Relaxed surfaces of InTaW8S12Se6 (P63/mmc)

Miller indices refer to the conventional cell with roughly a = 9.7 Å, c = 15.2 Å. A slab's termination, or an adsorbate's site, needn't be the most stable one. Unless it was free, the lattice is the bulk crystal's, which may come from another functional.

A (10-12) slab (4 In, 48 S, 24 Se, 4 Ta and 32 W atoms), relaxed in r2SCAN+rVV10 with the first 38 atoms held:
112
Lattice="9.6936 0 0 0 22.6862 0 0 0 25.5606" pbc="T T F"
Se 0 17.232 11.188
S 3.204 17.294 11.317
S 6.49 17.294 11.317
S 1.605 21.469 11.718
S 4.847 21.485 11.698
S 8.089 21.469 11.718
Ta 0 7.695 11.827
Ta 4.847 19.038 11.827
W 1.626 19.064 11.803
W 8.068 19.064 11.803
S 3.242 5.265 11.935
S 6.452 5.265 11.935
W 3.221 7.669 11.85
W 6.473 7.669 11.85
S 0 5.249 11.955
S 1.643 9.44 12.336
S 8.051 9.44 12.336
Se 4.847 9.502 12.465
Se 1.637 15.133 13.096
Se 8.056 15.133 13.096
S 4.847 15.223 13.194
S 3.204 19.379 13.612
S 6.49 19.379 13.612
Se 1.637 3.118 13.706
Se 8.056 3.118 13.706
W 1.641 5.644 13.691
W 4.847 5.624 13.709
W 8.053 5.644 13.691
W 0 16.967 13.709
W 3.266 16.961 13.714
W 6.427 16.961 13.714
Se 0 19.501 13.686
S 4.847 3.208 13.805
S 0 7.334 14.25
S 3.242 7.355 14.235
S 6.452 7.355 14.235
In 0 10.26 14.65
In 4.847 21.603 14.65
Se 4.847 2.078 6.545
S 1.64 2.345 7.078
S 8.053 2.345 7.078
S 1.51 13.275 7.216
S 8.183 13.275 7.216
Se 3.18 21.494 7.401
Se 6.514 21.494 7.401
S 4.847 12.716 7.455
S 0 21.534 7.536
Se 3.21 9.437 7.993
Se 6.483 9.437 7.993
S 0 9.445 8.126
W 1.536 0.529 8.249
W 4.847 0.511 8.152
W 8.158 0.529 8.249
W 0 11.735 8.317
W 2.861 11.816 8.256
W 6.833 11.816 8.256
In 0 3.878 8.81
In 4.847 16.476 9.06
S 1.605 19.406 9.414
S 4.847 19.427 9.386
S 8.089 19.406 9.414
S 0 0.948 10.011
Se 3.231 1.028 10.023
Se 6.463 1.028 10.023
Se 4.847 7.274 9.956
S 1.631 7.356 10.033
S 8.062 7.356 10.033
W 1.588 9.79 9.966
W 4.847 9.808 9.957
W 8.105 9.79 9.966
W 0 21.128 9.961
W 3.196 21.119 9.967
W 6.498 21.119 9.967
S 0 11.558 10.586
Se 3.209 11.7 10.63
Se 6.484 11.7 10.63
S 3.279 13.137 15.031
S 6.415 13.137 15.031
S 0 13.155 15.022
Se 0 0.915 15.483
S 4.847 17.36 15.481
W 0 3.572 15.57
W 3.255 3.562 15.58
W 6.439 3.562 15.58
W 1.634 14.876 15.611
W 8.06 14.876 15.611
W 4.847 14.957 15.562
Se 1.629 17.394 15.6
Se 8.064 17.394 15.6
S 3.198 1.101 15.69
S 6.495 1.101 15.69
S 4.847 5.281 16.106
Se 1.643 5.39 16.204
Se 8.051 5.39 16.204
Ta 0 12.814 17.325
W 3.562 13.031 17.321
W 6.132 13.031 17.321
W 1.473 1.55 17.368
W 8.22 1.55 17.368
S 0 15.179 17.448
S 3.254 15.295 17.416
S 6.44 15.295 17.416
Ta 4.847 1.466 17.453
S 1.785 11.436 17.722
S 7.908 11.436 17.722
S 3.205 3.157 18.034
S 6.489 3.157 18.034
Se 0 3.35 18.211
S 4.847 22.35 18.706
S 1.654 22.654 18.758
S 8.04 22.654 18.758
Se 4.847 11.724 18.943

A (10-12) slab (4 In, 48 S, 24 Se, 4 Ta and 32 W atoms), relaxed in r2SCAN+rVV10 with the first 38 atoms held:
112
Lattice="9.6936 0 0 0 22.6862 0 0 0 25.5606" pbc="T T F"
Se 0 17.232 11.188
S 3.204 17.294 11.317
S 6.49 17.294 11.317
S 1.605 21.469 11.718
S 4.847 21.485 11.698
S 8.089 21.469 11.718
Ta 0 7.695 11.827
Ta 4.847 19.038 11.827
W 1.626 19.064 11.803
W 8.068 19.064 11.803
S 3.242 5.265 11.935
S 6.452 5.265 11.935
W 3.221 7.669 11.85
W 6.473 7.669 11.85
S 0 5.249 11.955
S 1.643 9.44 12.336
S 8.051 9.44 12.336
Se 4.847 9.502 12.465
Se 1.637 15.133 13.096
Se 8.056 15.133 13.096
S 4.847 15.223 13.194
S 3.204 19.379 13.612
S 6.49 19.379 13.612
Se 1.637 3.118 13.706
Se 8.056 3.118 13.706
W 1.641 5.644 13.691
W 4.847 5.624 13.709
W 8.053 5.644 13.691
W 0 16.967 13.709
W 3.266 16.961 13.714
W 6.427 16.961 13.714
Se 0 19.501 13.686
S 4.847 3.208 13.805
S 0 7.334 14.25
S 3.242 7.355 14.235
S 6.452 7.355 14.235
In 0 10.26 14.65
In 4.847 21.603 14.65
Se 4.847 2.199 6.628
S 1.592 2.302 7.045
S 8.102 2.302 7.045
S 1.515 13.247 7.154
S 8.178 13.247 7.154
Se 3.179 21.546 7.408
Se 6.515 21.546 7.408
S 4.847 12.716 7.473
S 0 21.482 7.52
Se 3.211 9.44 7.99
Se 6.483 9.44 7.99
S 0 9.449 8.133
W 4.847 0.558 8.16
W 1.446 0.518 8.259
W 8.248 0.518 8.259
W 0 11.739 8.316
W 2.844 11.817 8.253
W 6.85 11.817 8.253
In 0 3.944 8.802
In 4.847 16.468 9.057
S 1.612 19.407 9.415
S 4.847 19.44 9.383
S 8.081 19.407 9.415
Se 3.209 1.035 10.004
Se 6.484 1.035 10.004
Se 4.847 7.277 9.954
S 1.632 7.355 10.032
S 8.062 7.355 10.032
W 1.592 9.788 9.968
W 4.847 9.812 9.96
W 8.101 9.788 9.968
W 0 21.123 9.967
W 3.193 21.128 9.968
W 6.501 21.128 9.968
S 0 0.955 10.068
S 0 11.555 10.588
Se 3.207 11.706 10.629
Se 6.486 11.706 10.629
S 3.278 13.138 15.031
S 6.415 13.138 15.031
S 0 13.155 15.025
Se 0 0.914 15.489
S 4.847 17.361 15.481
W 0 3.571 15.571
W 3.256 3.562 15.58
W 6.438 3.562 15.58
W 1.632 14.877 15.611
W 8.061 14.877 15.611
W 4.847 14.958 15.562
Se 1.629 17.394 15.6
Se 8.064 17.394 15.6
S 3.2 1.101 15.689
S 6.494 1.101 15.689
S 4.847 5.282 16.106
Se 1.642 5.389 16.203
Se 8.051 5.389 16.203
Ta 0 12.812 17.328
W 3.563 13.033 17.322
W 6.13 13.033 17.322
W 1.481 1.552 17.369
W 8.213 1.552 17.369
S 3.254 15.296 17.416
S 6.44 15.296 17.416
Ta 4.847 1.467 17.452
S 0 15.177 17.45
S 1.786 11.439 17.734
S 7.907 11.439 17.734
S 3.207 3.159 18.034
S 6.486 3.159 18.034
Se 0 3.346 18.212
S 4.847 22.351 18.704
S 1.653 22.659 18.761
S 8.041 22.659 18.761
Se 4.847 11.731 18.95

A (10-13) slab (6 In, 72 S, 36 Se, 6 Ta and 48 W atoms), relaxed in r2SCAN+rVV10 with the first 70 atoms held:
168
Lattice="9.6936 0 0 4.8468 29.4455 0 0 0 28.0469" pbc="T T F"
W 3.221 9.911 11.52
W 6.473 9.911 11.52
Ta 9.694 9.881 11.538
S 6.452 27.398 11.662
S 9.694 27.375 11.672
S 12.935 27.398 11.662
Se 9.694 20.916 11.8
S 3.242 12.287 11.897
S 6.452 12.287 11.897
S 9.694 12.307 11.881
S 6.49 21.022 11.896
S 12.897 21.022 11.896
Se 3.209 5.805 12.035
Se 6.484 5.805 12.035
S 9.694 5.874 12.149
W 6.427 23.415 12.259
W 9.694 23.407 12.263
W 12.96 23.415 12.259
In 4.847 0.725 12.626
W 1.58 7.481 12.992
W 4.847 7.488 12.988
W 8.113 7.481 12.992
S 4.847 25.021 13.103
Se 8.056 25.09 13.216
Se 11.331 25.09 13.216
S 1.643 9.873 13.355
S 8.051 9.873 13.355
S 4.847 18.588 13.37
S 8.089 18.608 13.354
S 11.299 18.608 13.354
Se 4.847 9.979 13.451
S 1.605 3.497 13.589
S 4.847 3.521 13.579
S 8.089 3.497 13.589
Ta 4.847 21.014 13.713
W 8.068 20.984 13.731
W 11.319 20.984 13.731
W 9.694 5.094 14.438
W 3.206 5.072 14.452
W 6.487 5.072 14.452
S 6.49 22.628 14.547
S 12.897 22.628 14.547
Se 3.209 16.161 14.68
Se 6.484 16.161 14.68
Se 9.694 22.664 14.686
S 9.694 7.485 14.807
In 9.694 11.858 14.8
S 9.694 16.23 14.794
Se 9.694 1.051 14.915
Se 3.209 7.554 14.921
Se 6.484 7.554 14.921
S 3.204 1.087 15.054
S 6.49 1.087 15.054
W 3.206 18.643 15.149
W 6.487 18.643 15.149
W 9.694 18.621 15.163
W 1.626 2.731 15.87
Ta 4.847 2.701 15.888
W 8.068 2.731 15.87
S 4.847 20.194 16.022
S 8.089 20.218 16.012
S 11.299 20.218 16.012
Se 4.847 13.736 16.149
S 1.605 5.107 16.247
S 4.847 5.127 16.231
S 8.089 5.107 16.247
S 8.051 13.842 16.245
S 11.337 13.842 16.245
Se 6.484 28.07 16.385
Se 12.903 28.07 16.385
Se 1.568 2.479 6.698
Se 8.125 2.479 6.698
Se 4.847 28.043 7.345
S 4.847 1.802 7.477
Se 9.694 16.511 7.471
S 8.025 28.146 7.485
S 11.362 28.146 7.485
Se 8.027 13.146 7.67
Se 11.361 13.146 7.67
S 4.847 13.193 7.823
W 2.801 0.911 7.971
W 6.892 0.911 7.971
W 9.694 0.908 7.985
S 3.202 16.711 8.07
S 6.491 16.711 8.07
In 9.694 8.022 8.342
W 9.694 14.668 8.748
W 3.279 14.692 8.839
W 6.415 14.692 8.839
S 6.447 25.755 9.01
S 9.694 25.795 8.999
S 12.941 25.755 9.01
S 3.244 10.711 9.239
S 6.45 10.711 9.239
S 9.694 10.742 9.217
W 6.44 28.127 9.379
W 12.947 28.127 9.379
Ta 9.694 28.197 9.355
In 4.847 17.902 10.045
W 4.847 12.296 10.108
W 8.043 12.283 10.115
W 11.344 12.283 10.115
S 3.145 0.393 10.199
S 6.548 0.393 10.199
Se 8.059 23.346 10.336
Se 11.328 23.346 10.336
Se 9.694 0.491 10.357
S 4.847 23.402 10.454
Se 4.847 8.237 10.566
S 4.847 14.742 10.631
S 1.645 8.263 10.694
S 8.048 8.263 10.694
Se 8.082 14.816 10.69
Se 11.305 14.816 10.69
W 4.847 25.792 10.821
W 8.055 25.83 10.793
W 11.333 25.83 10.793
S 9.694 28.179 16.443
W 4.847 16.223 16.611
W 8.119 16.221 16.617
W 11.268 16.221 16.617
In 4.847 22.792 17.155
W 3.267 0.305 17.342
W 6.426 0.305 17.342
W 9.694 0.303 17.339
S 3.236 11.38 17.529
S 6.457 11.38 17.529
S 9.694 17.829 17.453
Se 3.201 17.897 17.566
Se 6.493 17.897 17.566
S 3.2 2.699 17.713
S 6.494 2.699 17.713
Se 9.694 2.788 17.799
S 9.694 11.231 17.786
S 8.122 25.736 17.841
S 11.265 25.736 17.841
S 4.847 25.73 17.856
W 3.231 13.821 18.057
W 6.463 13.821 18.057
Ta 9.694 13.763 18.074
W 9.694 27.415 18.72
W 6.476 27.31 18.781
W 12.911 27.31 18.781
S 8.098 15.4 18.913
S 11.29 15.4 18.913
Se 4.847 15.497 19.035
S 4.847 0.334 19.15
In 4.847 4.674 19.08
Se 1.628 0.334 19.28
Se 8.065 0.334 19.28
W 4.847 11.596 19.304
W 7.846 11.425 19.405
W 11.541 11.425 19.405
Ta 4.847 24.938 20.046
W 8.426 25.154 20.057
W 10.962 25.154 20.057
S 6.631 23.512 20.167
S 12.756 23.512 20.167
S 4.847 9.722 20.342
S 9.694 12.714 20.378
S 3.236 13.02 20.401
S 6.457 13.02 20.401
Se 1.712 9.433 20.5
Se 7.982 9.433 20.5
S 4.847 27.228 20.648
S 8.114 27.35 20.617
S 11.273 27.35 20.617
Se 9.694 23.496 21.338

A (10-13) slab (6 In, 72 S, 36 Se, 6 Ta and 48 W atoms), relaxed in r2SCAN+rVV10 with the first 70 atoms held:
168
Lattice="9.6936 0 0 4.8468 29.4455 0 0 0 28.0469" pbc="T T F"
W 3.221 9.911 11.52
W 6.473 9.911 11.52
Ta 9.694 9.881 11.538
S 6.452 27.398 11.662
S 9.694 27.375 11.672
S 12.935 27.398 11.662
Se 9.694 20.916 11.8
S 3.242 12.287 11.897
S 6.452 12.287 11.897
S 9.694 12.307 11.881
S 6.49 21.022 11.896
S 12.897 21.022 11.896
Se 3.209 5.805 12.035
Se 6.484 5.805 12.035
S 9.694 5.874 12.149
W 6.427 23.415 12.259
W 9.694 23.407 12.263
W 12.96 23.415 12.259
In 4.847 0.725 12.626
W 1.58 7.481 12.992
W 4.847 7.488 12.988
W 8.113 7.481 12.992
S 4.847 25.021 13.103
Se 8.056 25.09 13.216
Se 11.331 25.09 13.216
S 1.643 9.873 13.355
S 8.051 9.873 13.355
S 4.847 18.588 13.37
S 8.089 18.608 13.354
S 11.299 18.608 13.354
Se 4.847 9.979 13.451
S 1.605 3.497 13.589
S 4.847 3.521 13.579
S 8.089 3.497 13.589
Ta 4.847 21.014 13.713
W 8.068 20.984 13.731
W 11.319 20.984 13.731
W 9.694 5.094 14.438
W 3.206 5.072 14.452
W 6.487 5.072 14.452
S 6.49 22.628 14.547
S 12.897 22.628 14.547
Se 3.209 16.161 14.68
Se 6.484 16.161 14.68
Se 9.694 22.664 14.686
S 9.694 7.485 14.807
In 9.694 11.858 14.8
S 9.694 16.23 14.794
Se 9.694 1.051 14.915
Se 3.209 7.554 14.921
Se 6.484 7.554 14.921
S 3.204 1.087 15.054
S 6.49 1.087 15.054
W 3.206 18.643 15.149
W 6.487 18.643 15.149
W 9.694 18.621 15.163
W 1.626 2.731 15.87
Ta 4.847 2.701 15.888
W 8.068 2.731 15.87
S 4.847 20.194 16.022
S 8.089 20.218 16.012
S 11.299 20.218 16.012
Se 4.847 13.736 16.149
S 1.605 5.107 16.247
S 4.847 5.127 16.231
S 8.089 5.107 16.247
S 8.051 13.842 16.245
S 11.337 13.842 16.245
Se 6.484 28.07 16.385
Se 12.903 28.07 16.385
Se 1.568 2.593 6.858
Se 8.126 2.593 6.858
Se 4.847 28.053 7.342
S 4.847 1.864 7.44
S 8.026 28.158 7.479
S 11.361 28.158 7.479
Se 9.694 16.647 7.595
Se 8.026 13.213 7.692
Se 11.362 13.213 7.692
S 4.847 13.122 7.791
W 2.818 0.921 7.986
W 6.876 0.921 7.986
W 9.694 0.921 7.996
S 3.255 16.657 8.011
S 6.438 16.657 8.011
In 9.694 8.035 8.337
W 9.694 14.731 8.764
W 3.401 14.669 8.85
W 6.293 14.669 8.85
S 6.448 25.761 9.008
S 9.694 25.793 8.999
S 12.939 25.761 9.008
S 3.233 10.712 9.241
S 6.461 10.712 9.241
S 9.694 10.761 9.216
Ta 9.694 28.194 9.346
W 6.442 28.132 9.377
W 12.945 28.132 9.377
In 4.847 17.963 10.034
W 4.847 12.286 10.115
W 8.04 12.295 10.117
W 11.347 12.295 10.117
S 3.154 0.397 10.202
S 6.539 0.397 10.202
Se 8.059 23.347 10.336
Se 11.328 23.347 10.336
Se 9.694 0.487 10.362
S 4.847 23.405 10.453
Se 4.847 8.237 10.565
S 1.644 8.265 10.693
S 8.049 8.265 10.693
S 4.847 14.729 10.71
Se 8.055 14.83 10.664
Se 11.332 14.83 10.664
W 4.847 25.795 10.82
W 8.055 25.828 10.794
W 11.332 25.828 10.794
S 9.694 28.179 16.445
W 4.847 16.223 16.611
W 8.119 16.22 16.617
W 11.268 16.22 16.617
In 4.847 22.791 17.138
W 3.267 0.306 17.343
W 6.427 0.306 17.343
W 9.694 0.303 17.339
S 3.236 11.379 17.528
S 6.457 11.379 17.528
S 9.694 17.828 17.453
Se 3.201 17.897 17.566
Se 6.492 17.897 17.566
S 3.2 2.7 17.713
S 6.494 2.7 17.713
Se 9.694 2.788 17.799
S 9.694 11.231 17.784
S 8.122 25.736 17.844
S 11.265 25.736 17.844
S 4.847 25.73 17.856
W 3.23 13.82 18.057
W 6.464 13.82 18.057
Ta 9.694 13.762 18.074
W 9.694 27.416 18.723
W 6.476 27.312 18.782
W 12.912 27.312 18.782
S 8.098 15.399 18.913
S 11.29 15.399 18.913
Se 4.847 15.496 19.034
S 4.847 0.336 19.15
In 4.847 4.678 19.078
Se 1.628 0.336 19.28
Se 8.066 0.336 19.28
W 4.847 11.597 19.303
W 7.847 11.424 19.403
W 11.54 11.424 19.403
Ta 4.847 24.941 20.045
W 8.423 25.158 20.061
W 10.964 25.158 20.061
S 6.632 23.515 20.173
S 12.755 23.515 20.173
S 4.847 9.724 20.343
S 9.694 12.712 20.378
S 3.235 13.018 20.4
S 6.458 13.018 20.4
Se 1.719 9.429 20.493
Se 7.975 9.429 20.493
S 4.847 27.23 20.648
S 8.112 27.355 20.618
S 11.275 27.355 20.618
Se 9.694 23.511 21.355

A (11-22) slab (6 In, 72 S, 36 Se, 6 Ta and 48 W atoms), relaxed in r2SCAN+rVV10 with the first 56 atoms held:
168
Lattice="16.7898 0 0 0 18.0757 0 0 0 26.7533" pbc="T T F"
Se 12.139 3.914 11.541
Se 13.046 12.951 11.541
S 0.949 4.032 11.61
S 6.523 4.009 11.64
S 1.872 13.046 11.64
S 7.446 13.07 11.61
In 0 1.24 11.782
In 8.395 10.278 11.782
S 14.918 7.51 11.925
S 10.267 16.548 11.925
S 9.343 7.486 11.955
Se 3.744 7.605 12.024
S 15.841 16.524 11.955
Se 4.651 16.643 12.024
W 14.018 5.339 12.443
W 11.167 14.377 12.443
W 2.807 5.307 12.494
W 8.36 5.331 12.455
W 5.588 14.345 12.494
W 0.035 14.369 12.455
Se 9.303 3.035 12.923
Se 15.882 12.073 12.923
S 3.743 3.148 12.994
S 14.893 3.151 12.996
S 4.652 12.186 12.994
S 10.292 12.189 12.996
S 0.949 6.649 13.272
S 6.523 6.632 13.306
S 1.872 15.67 13.306
S 7.446 15.687 13.272
Se 12.139 6.762 13.35
Se 13.046 15.8 13.35
Ta 0 4.46 13.828
W 5.597 4.46 13.828
W 11.193 4.46 13.828
W 2.798 13.497 13.828
Ta 8.395 13.497 13.828
W 13.992 13.497 13.828
Se 12.139 2.157 14.305
S 6.523 2.287 14.349
Se 13.046 11.195 14.305
S 1.872 11.325 14.349
S 0.949 2.27 14.383
S 7.446 11.308 14.383
S 3.743 5.771 14.661
S 14.893 5.768 14.659
Se 9.303 5.884 14.732
S 4.652 14.809 14.661
S 10.292 14.806 14.659
Se 15.882 14.921 14.732
W 2.807 3.612 15.162
W 8.36 3.588 15.2
W 14.018 3.58 15.212
W 0.035 12.625 15.2
W 5.588 12.65 15.162
W 11.167 12.618 15.212
S 7.592 0.024 6.924
S 0.803 9.062 6.924
S 6.749 8.797 7.001
Se 12.371 8.99 6.968
S 1.646 17.834 7.001
Se 12.814 18.028 6.968
Se 3.757 6.533 7.369
Se 4.638 15.571 7.369
S 9.441 6.591 7.454
S 14.918 6.624 7.533
S 15.744 15.629 7.454
S 10.267 15.662 7.533
In 8.684 3.894 7.679
In 16.501 12.932 7.679
W 5.436 7.898 8.414
W 16.495 8.005 8.416
W 2.959 16.936 8.414
W 8.69 17.043 8.416
W 11.069 7.94 8.489
W 14.116 16.978 8.489
Se 0.929 5.754 8.784
Se 7.465 14.792 8.784
S 6.537 5.75 8.889
S 12.156 5.8 8.896
S 1.858 14.788 8.889
S 13.029 14.838 8.896
S 15.803 0.285 9.159
Se 4.613 0.406 9.224
S 9.382 9.323 9.159
Se 3.782 9.444 9.224
S 10.274 0.306 9.321
S 14.911 9.344 9.321
Ta 8.441 7.045 9.718
W 2.842 7.061 9.744
W 5.553 16.099 9.744
Ta 16.743 16.083 9.718
W 14.009 7.062 9.762
W 11.176 16.1 9.762
Se 3.739 4.753 10.211
Se 4.656 13.791 10.211
S 9.347 4.861 10.3
S 14.928 4.896 10.264
S 10.257 13.934 10.264
S 15.837 13.899 10.3
S 6.541 8.339 10.534
S 1.854 17.377 10.534
S 12.158 8.371 10.577
Se 0.959 8.503 10.6
S 13.027 17.409 10.577
Se 7.436 17.541 10.6
W 5.617 6.167 11.124
W 11.196 6.205 11.081
W 16.747 6.2 11.111
W 2.778 15.204 11.124
W 8.438 15.238 11.111
W 13.989 15.243 11.081
Se 3.767 1.253 15.598
Se 4.628 10.291 15.598
S 9.33 1.377 15.678
S 14.956 1.371 15.669
S 10.228 10.409 15.669
S 15.855 10.415 15.678
S 0.944 4.912 16.037
S 6.527 4.913 16.013
S 1.868 13.951 16.013
S 7.451 13.95 16.037
Se 12.132 5.006 16.12
Se 13.052 14.044 16.12
W 5.633 2.746 16.502
W 11.191 2.718 16.532
W 16.772 2.748 16.514
W 2.762 11.784 16.502
W 8.412 11.785 16.514
W 13.994 11.756 16.532
Se 0.938 0.324 17.055
S 6.523 0.442 17.1
S 12.143 0.474 17.074
Se 7.457 9.362 17.055
S 1.872 9.48 17.1
S 13.042 9.512 17.074
In 15.66 7.701 17.218
In 9.525 16.739 17.218
S 9.331 4.053 17.416
S 14.943 4.052 17.416
S 10.241 13.09 17.416
S 15.854 13.091 17.416
Se 3.761 4.176 17.485
Se 4.634 13.214 17.485
W 14.226 1.865 17.826
W 10.959 10.903 17.826
W 3.072 1.849 17.872
Ta 8.585 1.85 17.902
W 5.322 10.887 17.872
Ta 16.6 10.887 17.902
S 6.512 3.132 18.837
S 12.136 3.104 18.803
S 13.049 12.142 18.803
S 1.883 12.169 18.837
W 5.23 1.207 18.867
W 10.872 1.169 18.916
W 16.355 1.186 18.881
Se 0.935 3.212 18.937
W 3.165 10.245 18.867
W 8.83 10.224 18.881
W 14.313 10.207 18.916
Se 7.46 12.25 18.937
S 14.457 0.525 19.861
S 10.727 9.563 19.861
Se 3.301 0.458 20.029
S 8.993 0.568 20.012
Se 5.094 9.496 20.029
S 16.192 9.606 20.012

A (10-12) slab (4 In, 48 S, 24 Se, 4 Ta and 32 W atoms), relaxed in r2SCAN+rVV10 with the first 38 atoms held:
112
Lattice="9.6936 0 0 0 22.6862 0 0 0 26.1913" pbc="T T F"
Se 1.637 15.133 11.542
Se 8.056 15.133 11.542
S 4.847 15.223 11.64
W 1.641 5.644 12.137
W 8.053 5.644 12.137
S 3.204 19.379 12.058
S 6.49 19.379 12.058
Se 0 19.501 12.132
Se 1.637 3.118 12.152
Se 8.056 3.118 12.152
W 4.847 5.624 12.155
W 0 16.967 12.155
W 3.266 16.961 12.16
W 6.427 16.961 12.16
S 4.847 3.208 12.251
S 0 7.334 12.696
S 3.242 7.355 12.682
S 6.452 7.355 12.682
In 0 10.26 13.096
In 4.847 21.603 13.096
S 0 13.187 13.495
S 3.242 13.165 13.51
S 6.452 13.165 13.51
S 4.847 17.313 13.94
W 0 3.553 14.037
W 3.266 3.56 14.031
W 6.427 3.56 14.031
W 4.847 14.896 14.037
Se 1.637 17.402 14.039
Se 8.056 17.402 14.039
Se 0 1.019 14.059
S 3.204 1.142 14.133
S 6.49 1.142 14.133
W 1.641 14.877 14.054
W 8.053 14.877 14.054
S 4.847 5.298 14.551
Se 1.637 5.387 14.65
Se 8.056 5.387 14.65
Se 3.134 0.178 7.02
Se 6.559 0.178 7.02
S 0 10.818 6.994
S 0 22.607 7.227
In 0 4.945 7.613
S 1.612 19.364 7.82
S 8.082 19.364 7.82
S 4.847 19.668 7.784
Se 3.084 11.253 8.015
Se 6.61 11.253 8.015
Se 4.847 7.39 8.3
S 1.655 7.246 8.416
S 8.039 7.246 8.416
W 1.235 9.514 8.465
W 8.459 9.514 8.465
W 3 21.124 8.484
W 6.693 21.124 8.484
W 4.847 9.826 8.563
W 0 20.974 8.614
Se 0 17.208 9.638
S 3.25 17.322 9.748
S 6.443 17.322 9.748
S 4.847 21.629 10.033
Ta 0 7.604 10.284
W 3.231 7.678 10.282
W 6.463 7.678 10.282
W 1.615 19.039 10.277
W 8.078 19.039 10.277
Ta 4.847 19.092 10.25
S 1.609 21.535 10.313
S 8.084 21.535 10.313
S 0 5.174 10.421
S 3.255 5.279 10.375
S 6.439 5.279 10.375
S 1.615 9.455 10.759
S 8.079 9.455 10.759
Se 4.847 9.59 10.948
Se 4.847 10.925 15.28
S 1.699 11.05 15.414
S 7.995 11.05 15.414
S 0 15.252 15.808
S 3.243 15.285 15.8
S 6.45 15.285 15.8
Ta 4.847 1.417 15.944
W 1.617 1.483 15.92
W 8.076 1.483 15.92
Ta 0 12.825 15.926
W 3.25 12.887 15.891
W 6.443 12.887 15.891
S 1.607 21.68 15.892
S 8.087 21.68 15.892
S 4.847 21.589 16.184
S 3.233 3.205 16.441
S 6.461 3.205 16.441
Se 0 3.315 16.554
W 0 22.252 17.591
W 2.039 10.969 17.701
W 4.847 10.97 17.688
W 7.655 10.969 17.701
W 2.994 22.081 17.728
W 6.7 22.081 17.728
S 1.664 13.231 17.752
S 8.029 13.231 17.752
Se 4.847 13.359 17.869
S 4.847 0.851 18.435
S 1.609 1.171 18.376
S 8.085 1.171 18.376
S 0 10.171 18.369
In 4.847 3.677 18.797
S 0 20.635 18.991
Se 3.228 20.363 19.198
Se 6.465 20.363 19.198
Se 3.279 9.681 19.253
Se 6.414 9.681 19.253

A (10-12) slab (4 In, 48 S, 24 Se, 4 Ta and 32 W atoms), relaxed in r2SCAN+rVV10 with the first 38 atoms held:
112
Lattice="9.6936 0 0 0 22.6862 0 0 0 26.1913" pbc="T T F"
Se 1.637 15.133 11.542
Se 8.056 15.133 11.542
S 4.847 15.223 11.64
W 1.641 5.644 12.137
W 8.053 5.644 12.137
S 3.204 19.379 12.058
S 6.49 19.379 12.058
Se 0 19.501 12.132
Se 1.637 3.118 12.152
Se 8.056 3.118 12.152
W 4.847 5.624 12.155
W 0 16.967 12.155
W 3.266 16.961 12.16
W 6.427 16.961 12.16
S 4.847 3.208 12.251
S 0 7.334 12.696
S 3.242 7.355 12.682
S 6.452 7.355 12.682
In 0 10.26 13.096
In 4.847 21.603 13.096
S 0 13.187 13.495
S 3.242 13.165 13.51
S 6.452 13.165 13.51
S 4.847 17.313 13.94
W 0 3.553 14.037
W 3.266 3.56 14.031
W 6.427 3.56 14.031
W 4.847 14.896 14.037
Se 1.637 17.402 14.039
Se 8.056 17.402 14.039
Se 0 1.019 14.059
S 3.204 1.142 14.133
S 6.49 1.142 14.133
W 1.641 14.877 14.054
W 8.053 14.877 14.054
S 4.847 5.298 14.551
Se 1.637 5.387 14.65
Se 8.056 5.387 14.65
Se 3.13 0.179 7.022
Se 6.564 0.179 7.022
S 0 10.821 6.994
S 0 22.607 7.228
In 0 4.956 7.607
S 1.612 19.366 7.82
S 8.081 19.366 7.82
S 4.847 19.667 7.784
Se 3.086 11.254 8.021
Se 6.608 11.254 8.021
Se 4.847 7.387 8.301
S 1.655 7.249 8.416
S 8.038 7.249 8.416
W 1.237 9.518 8.464
W 8.457 9.518 8.464
W 3.002 21.124 8.485
W 6.692 21.124 8.485
W 4.847 9.823 8.567
W 0 20.975 8.616
Se 0 17.209 9.638
S 3.25 17.323 9.748
S 6.444 17.323 9.748
S 4.847 21.631 10.035
Ta 0 7.606 10.283
W 3.231 7.678 10.283
W 6.462 7.678 10.283
W 1.616 19.04 10.277
W 8.078 19.04 10.277
Ta 4.847 19.092 10.25
S 1.611 21.537 10.313
S 8.083 21.537 10.313
S 0 5.175 10.42
S 3.254 5.278 10.375
S 6.439 5.278 10.375
S 1.615 9.456 10.758
S 8.078 9.456 10.758
Se 4.847 9.589 10.951
Se 4.847 10.93 15.278
S 1.691 11.049 15.416
S 8.003 11.049 15.416
S 0 15.256 15.808
S 3.242 15.283 15.801
S 6.451 15.283 15.801
Ta 4.847 1.421 15.942
W 1.617 1.481 15.921
W 8.077 1.481 15.921
Ta 0 12.833 15.935
W 3.249 12.886 15.894
W 6.444 12.886 15.894
S 1.606 21.677 15.898
S 8.088 21.677 15.898
S 4.847 21.592 16.183
S 3.232 3.205 16.44
S 6.462 3.205 16.44
Se 0 3.313 16.553
W 0 22.249 17.598
W 2.028 10.965 17.692
W 4.847 10.964 17.683
W 7.666 10.965 17.692
W 2.997 22.089 17.726
W 6.697 22.089 17.726
S 1.666 13.23 17.762
S 8.028 13.23 17.762
Se 4.847 13.359 17.875
S 4.847 0.862 18.434
S 1.608 1.171 18.38
S 8.086 1.171 18.38
S 0 10.144 18.41
In 4.847 3.691 18.792
S 0 20.634 19.002
Se 3.279 9.553 19.13
Se 6.414 9.553 19.13
Se 3.192 20.373 19.199
Se 6.502 20.373 19.199
